Relaxed structures: Pm-3m Ca3SnO(110) on P63/mmc BN(0001)

2 cells of Ca3SnO(110) on 12 of BN(0001), with [001] along [11-20]; the film is strained by +4.1% and −4.4% in the plane and +0.0% along its normal. The learned potential PET-MAD placed the film on the substrate, for up to three pairs of terminations. DFT then relaxed up to 6 Å on each side of the interface, with the rest of the substrate held and the rest of the film rigid, and the same atoms of each slab alone.

The interface (72 B, 42 Ca, 72 N, 14 O and 14 Sn atoms), relaxed in r2SCAN+rVV10:
214
Lattice="-5.0046 0 0 0 -13.0023 0 0 0 56" pbc="T T F"
N -3.737 -12.28 6.832
N -1.235 -12.28 6.832
B -4.988 -11.557 6.833
B -2.486 -11.557 6.833
N -4.988 -10.113 6.832
N -2.486 -10.113 6.832
B -3.737 -9.39 6.833
B -1.234 -9.39 6.833
N -3.737 -7.946 6.832
N -1.235 -7.946 6.832
B -4.988 -7.223 6.833
B -2.486 -7.223 6.833
N -4.988 -5.779 6.832
N -2.486 -5.779 6.832
B -3.737 -5.056 6.833
B -1.234 -5.056 6.833
N -3.737 -3.611 6.832
N -1.235 -3.611 6.832
B -4.988 -2.889 6.833
B -2.486 -2.889 6.833
N -4.988 -1.444 6.832
N -2.486 -1.444 6.832
B -3.737 -0.722 6.833
B -1.234 -0.722 6.833
B -3.763 -12.289 10.156
B -1.261 -12.289 10.156
N -2.512 -11.567 10.156
N -0.01 -11.567 10.156
B -2.512 -10.122 10.156
B -0.01 -10.122 10.156
N -3.763 -9.4 10.156
N -1.261 -9.4 10.156
B -3.763 -7.955 10.156
B -1.261 -7.955 10.156
N -2.512 -7.233 10.156
N -0.01 -7.233 10.156
B -2.512 -5.788 10.156
B -0.01 -5.788 10.156
N -3.763 -5.066 10.156
N -1.261 -5.066 10.156
B -3.763 -3.621 10.156
B -1.261 -3.621 10.156
N -2.512 -2.898 10.156
N -0.01 -2.898 10.156
B -2.512 -1.454 10.156
B -0.01 -1.454 10.156
N -3.763 -0.732 10.156
N -1.261 -0.732 10.156
N -3.753 -12.28 13.524
N -1.251 -12.28 13.524
B -2.502 -11.558 13.524
B 0 -11.558 13.524
N -2.502 -10.113 13.524
N 0 -10.113 13.524
B -3.753 -9.39 13.524
B -1.251 -9.39 13.524
N -3.753 -7.946 13.524
N -1.251 -7.946 13.524
B -2.502 -7.223 13.524
B 0 -7.223 13.524
N -2.502 -5.779 13.524
N 0 -5.779 13.524
B -3.753 -5.056 13.524
B -1.251 -5.056 13.524
N -3.753 -3.612 13.524
N -1.251 -3.612 13.524
B -2.502 -2.889 13.524
B 0 -2.889 13.524
N -2.502 -1.445 13.524
N 0 -1.445 13.524
B -3.753 -0.722 13.524
B -1.251 -0.722 13.524
B -3.753 -12.28 16.76
B -1.251 -12.28 16.76
N -2.502 -11.558 16.76
N 0 -11.558 16.76
B -2.502 -10.113 16.76
B 0 -10.113 16.76
N -3.753 -9.39 16.76
N -1.251 -9.39 16.76
B -3.753 -7.946 16.76
B -1.251 -7.946 16.76
N -2.502 -7.223 16.76
N 0 -7.223 16.76
B -2.502 -5.779 16.76
B 0 -5.779 16.76
N -3.753 -5.056 16.76
N -1.251 -5.056 16.76
B -3.753 -3.612 16.76
B -1.251 -3.612 16.76
N -2.502 -2.889 16.76
N 0 -2.889 16.76
B -2.502 -1.445 16.76
B 0 -1.445 16.76
N -3.753 -0.722 16.76
N -1.251 -0.722 16.76
N -3.75 -12.276 20.037
N -1.247 -12.275 20.038
B -5.001 -11.553 20.035
B -2.499 -11.553 20.039
N -5.001 -10.108 20.04
N -2.499 -10.108 20.036
B -3.75 -9.386 20.038
B -1.248 -9.386 20.038
N -3.75 -7.941 20.044
N -1.248 -7.941 20.044
B -5.001 -7.219 20.049
N -5.001 -1.44 20.049
N -2.498 -1.44 20.047
B -3.75 -0.718 20.044
B -1.247 -0.718 20.044
B -2.499 -7.219 20.05
N -5.001 -5.774 20.059
N -2.499 -5.774 20.057
B -3.75 -5.052 20.059
B -1.248 -5.052 20.059
N -3.75 -3.607 20.062
N -1.248 -3.607 20.062
B -5.001 -2.884 20.056
B -2.499 -2.884 20.056
N -2.513 -11.553 23.24
B -3.756 -12.281 23.313
B -1.27 -12.28 23.312
B -2.513 -10.112 23.295
B -0.01 -10.1 23.298
N -3.764 -9.385 23.312
N -1.262 -9.385 23.312
B -3.761 -7.936 23.324
B -1.264 -7.936 23.324
N -2.513 -7.218 23.318
N -0.011 -7.219 23.314
B -0.011 -5.781 23.327
N -2.513 -2.882 23.347
B -2.513 -1.434 23.33
B -0.011 -1.434 23.349
N -3.765 -0.718 23.307
N -1.261 -0.718 23.307
N -0.011 -11.55 23.38
B -2.513 -5.78 23.417
N -3.769 -5.05 23.389
N -1.257 -5.05 23.391
B -3.76 -3.604 23.363
B -1.266 -3.604 23.363
N -0.011 -2.886 23.391
Ca -0.02 -11.153 26.21
Ca -0.019 -4.645 26.163
Sn -2.522 -12.419 27.496
Sn -2.521 -5.915 27.485
O -0.02 -9.392 27.577
Ca -2.522 -9.159 27.563
O -0.019 -2.895 27.554
Ca -2.521 -2.66 27.55
Ca -0.019 -7.511 28.964
Ca -0.019 -1.016 28.965
Ca -0.019 -10.765 29.37
Ca -0.019 -4.27 29.35
Ca -2.522 -12.525 30.882
O -0.019 -12.508 30.899
Sn -2.522 -9.228 30.901
Ca -2.521 -6.02 30.879
O -0.019 -6.004 30.895
Sn -2.522 -2.728 30.893
Ca -0.019 -10.88 32.579
Ca -0.019 -7.63 32.579
Ca -0.019 -4.379 32.579
Ca -0.019 -1.129 32.579
Sn -2.522 -12.505 34.279
Ca -2.522 -9.255 34.279
O -0.019 -9.255 34.279
Sn -2.522 -6.004 34.279
Ca -2.522 -2.754 34.279
O -0.019 -2.754 34.279
Ca -0.019 -10.88 35.979
Ca -0.019 -7.63 35.979
Ca -0.019 -4.379 35.979
Ca -0.019 -1.129 35.979
Ca -2.522 -12.505 37.679
O -0.019 -12.505 37.679
Sn -2.522 -9.255 37.679
Ca -2.522 -6.004 37.679
O -0.019 -6.004 37.679
Sn -2.522 -2.754 37.679
Ca -0.019 -10.88 39.378
Ca -0.019 -7.63 39.378
Ca -0.019 -4.379 39.378
Ca -0.019 -1.129 39.378
Sn -2.522 -12.505 41.078
Ca -2.522 -9.255 41.078
O -0.019 -9.255 41.078
Sn -2.522 -6.004 41.078
Ca -2.522 -2.754 41.078
O -0.019 -2.754 41.078
Ca -0.019 -10.88 42.778
Ca -0.019 -7.63 42.778
Ca -0.019 -4.379 42.778
Ca -0.019 -1.129 42.778
O -0.024 -12.501 44.446
O -0.024 -6 44.446
Ca -2.523 -12.518 44.464
Sn -2.526 -9.226 44.459
Ca -2.523 -6.017 44.464
Sn -2.526 -2.725 44.459
Ca -0.02 -10.766 46.006
Ca -0.02 -4.265 46.006
Ca -0.02 -7.514 46.382
Ca -0.02 -1.013 46.382
Sn -2.528 -12.381 47.813
O -0.03 -9.39 47.833
Sn -2.528 -5.88 47.813
O -0.03 -2.889 47.833
Ca -2.523 -9.131 47.864
Ca -2.523 -2.63 47.864
Ca -0.029 -11.171 49.193
Ca -0.029 -4.67 49.193

The strained slab of Pm-3m Ca3SnO(110) alone (42 Ca, 14 O and 14 Sn atoms), relaxed in r2SCAN+rVV10:
70
Lattice="-5.0046 0 0 0 -13.0023 0 0 0 38.4" pbc="T T F"
Ca -0.019 -11.205 7.694
Ca -0.019 -4.703 7.694
Sn -2.522 -12.441 9.049
Ca -2.511 -9.185 9.044
Sn -2.521 -5.939 9.048
Ca -2.518 -2.683 9.043
O -0.028 -9.437 9.072
O -0.022 -2.935 9.072
Ca -0.016 -7.559 10.498
Ca -0.017 -1.058 10.499
Ca -0.016 -10.801 10.874
Ca -0.017 -4.3 10.874
Ca -2.518 -12.548 12.413
O -0.018 -12.536 12.422
Sn -2.52 -9.254 12.417
Ca -2.518 -6.047 12.413
O -0.018 -6.035 12.422
Sn -2.52 -2.753 12.417
Ca -0.016 -10.911 14.103
Ca -0.016 -7.66 14.103
Ca -0.016 -4.41 14.103
Ca -0.016 -1.159 14.103
Sn -2.518 -12.536 15.803
Ca -2.518 -9.285 15.803
O -0.016 -9.285 15.803
Sn -2.518 -6.035 15.803
Ca -2.518 -2.784 15.803
O -0.016 -2.784 15.803
Ca -0.016 -10.911 17.503
Ca -0.016 -7.66 17.503
Ca -0.016 -4.41 17.503
Ca -0.016 -1.159 17.503
Ca -2.518 -12.536 19.202
O -0.016 -12.536 19.202
Sn -2.518 -9.285 19.202
Ca -2.518 -6.035 19.202
O -0.016 -6.035 19.202
Sn -2.518 -2.784 19.202
Ca -0.016 -10.911 20.902
Ca -0.016 -7.66 20.902
Ca -0.016 -4.41 20.902
Ca -0.016 -1.159 20.902
Sn -2.518 -12.536 22.602
Ca -2.518 -9.285 22.602
O -0.016 -9.285 22.602
Sn -2.518 -6.035 22.602
Ca -2.518 -2.784 22.602
O -0.016 -2.784 22.602
Ca -0.016 -10.911 24.302
Ca -0.016 -7.66 24.302
Ca -0.016 -4.41 24.302
Ca -0.016 -1.159 24.302
Ca -2.519 -12.549 25.988
O -0.021 -12.531 25.97
Sn -2.522 -9.257 25.982
Ca -2.519 -6.048 25.988
O -0.021 -6.03 25.97
Sn -2.522 -2.756 25.982
Ca -0.016 -10.796 27.53
Ca -0.016 -4.295 27.53
Ca -0.016 -7.544 27.905
Ca -0.016 -1.043 27.905
Sn -2.524 -12.411 29.336
Sn -2.524 -5.91 29.336
O -0.027 -9.42 29.357
Ca -2.52 -9.162 29.387
O -0.027 -2.919 29.357
Ca -2.52 -2.661 29.387
Ca -0.025 -11.202 30.716
Ca -0.025 -4.7 30.716
